Relaxed structures: Fm-3m Cu(111) on Pnma ThSe2(001)

6 cells of Cu(111) on 1 of ThSe2(001), with [1-21] along [010]; the film is strained by +1.4% and +0.5% in the plane and −0.5% along its normal. The learned potential PET-MAD placed the film on the substrate, for up to three pairs of terminations. DFT then relaxed up to 6 Å on each side of the interface, with the rest of the substrate held and the rest of the film rigid, and the same atoms of each slab alone.

The interface (36 Cu, 20 Se and 10 Th atoms), relaxed in r2SCAN+rVV10:
66
Lattice="4.4324 0 0 0 7.6107 0 0 0 48" pbc="T T F"
Se 3.327 3.442 7.2
Th 1.108 1.973 8.244
Se 1.112 6.498 8.215
Se 3.326 1.009 9.836
Th 3.33 5.761 10.074
Se 1.113 3.664 10.607
Se 1.106 7.392 12.171
Th 3.324 1.916 12.563
Se 3.324 4.873 13.026
Se 1.108 2.737 14.303
Th 1.108 5.694 14.765
Se 3.324 0.219 15.157
Se 3.324 4.024 16.715
Th 1.108 1.889 17.106
Se 1.108 6.543 17.568
Se 3.324 1.068 18.846
Th 3.324 5.722 19.308
Se 1.108 3.587 19.7
Se 1.108 7.392 21.257
Th 3.324 1.916 21.648
Se 3.324 4.873 22.111
Se 1.108 2.737 23.388
Th 1.108 5.694 23.851
Se 3.32 0.232 24.256
Se 3.319 3.983 25.745
Th 1.098 1.892 26.245
Se 1.087 6.629 26.584
Se 3.323 1.115 28.202
Th 3.301 5.755 28.194
Se 1.122 3.772 28.671
Cu 2.56 1.044 30.611
Cu 0.315 2.346 30.655
Cu 2.553 3.642 30.728
Cu 0.372 7.399 30.715
Cu 0.312 4.934 30.765
Cu 2.551 6.17 30.885
Cu 3.991 1.101 32.7
Cu 1.776 2.343 32.694
Cu 3.999 3.611 32.736
Cu 1.792 4.87 32.821
Cu 4.041 6.167 32.8
Cu 1.79 7.466 32.773
Cu 1.028 1.095 34.781
Cu 3.241 2.355 34.778
Cu 1.034 3.602 34.79
Cu 3.274 4.889 34.806
Cu 1.064 6.175 34.805
Cu 3.268 7.437 34.779
Cu 2.496 1.088 36.818
Cu 0.28 2.357 36.818
Cu 2.496 3.625 36.818
Cu 0.28 4.893 36.818
Cu 2.496 6.162 36.818
Cu 0.28 7.43 36.818
Cu 3.964 1.082 38.838
Cu 1.748 2.35 38.838
Cu 3.964 3.619 38.838
Cu 1.748 4.887 38.838
Cu 3.964 6.155 38.838
Cu 1.748 7.424 38.838
Cu 1.004 1.082 40.85
Cu 3.22 2.351 40.85
Cu 1.004 3.619 40.85
Cu 3.22 4.888 40.85
Cu 1.004 6.156 40.85
Cu 3.22 7.424 40.85

The slab of Pnma ThSe2(001) alone (20 Se and 10 Th atoms), relaxed in r2SCAN+rVV10:
30
Lattice="4.4324 0 0 0 7.6107 0 0 0 35.84" pbc="T T F"
Se 3.327 3.442 6.931
Se 1.112 6.498 7.946
Th 1.108 1.973 7.975
Se 3.326 1.009 9.567
Th 3.33 5.761 9.805
Se 1.113 3.664 10.338
Se 1.106 7.392 11.902
Th 3.324 1.916 12.294
Se 3.324 4.873 12.757
Se 1.108 2.737 14.034
Th 1.108 5.694 14.497
Se 3.324 0.219 14.888
Se 3.324 4.024 16.445
Th 1.108 1.889 16.837
Se 1.108 6.543 17.299
Se 3.324 1.068 18.577
Th 3.324 5.722 19.039
Se 1.108 3.587 19.43
Se 1.108 7.392 20.988
Th 3.324 1.916 21.379
Se 3.324 4.873 21.842
Se 1.108 2.737 23.119
Th 1.108 5.694 23.582
Se 3.324 0.226 23.974
Se 3.325 3.975 25.496
Th 1.108 1.884 26.072
Se 1.108 6.622 26.298
Se 3.324 1.072 27.891
Th 3.324 5.664 27.854
Se 1.108 4.058 28.726

The strained slab of Fm-3m Cu(111) alone (36 Cu atoms), relaxed in r2SCAN+rVV10:
36
Lattice="4.4324 0 0 0 7.6107 0 0 0 24" pbc="T T F"
Cu 2.526 1.081 6.927
Cu 0.31 2.35 6.927
Cu 2.527 3.618 6.927
Cu 0.311 4.887 6.927
Cu 2.527 6.155 6.927
Cu 0.31 7.424 6.927
Cu 4.001 1.081 8.943
Cu 1.784 2.35 8.943
Cu 4.001 3.618 8.943
Cu 1.785 4.887 8.943
Cu 4.001 6.155 8.943
Cu 1.785 7.424 8.943
Cu 1.065 1.081 10.981
Cu 3.281 2.35 10.981
Cu 1.065 3.618 10.981
Cu 3.281 4.887 10.981
Cu 1.065 6.155 10.981
Cu 3.281 7.424 10.981
Cu 2.509 1.081 13.011
Cu 0.293 2.35 13.011
Cu 2.509 3.618 13.011
Cu 0.293 4.887 13.011
Cu 2.509 6.155 13.011
Cu 0.293 7.424 13.011
Cu 3.977 1.075 15.031
Cu 1.761 2.343 15.031
Cu 3.977 3.612 15.031
Cu 1.761 4.88 15.031
Cu 3.977 6.149 15.031
Cu 1.761 7.417 15.031
Cu 1.017 1.075 17.044
Cu 3.233 2.344 17.044
Cu 1.017 3.612 17.044
Cu 3.233 4.881 17.044
Cu 1.017 6.149 17.044
Cu 3.233 7.418 17.044
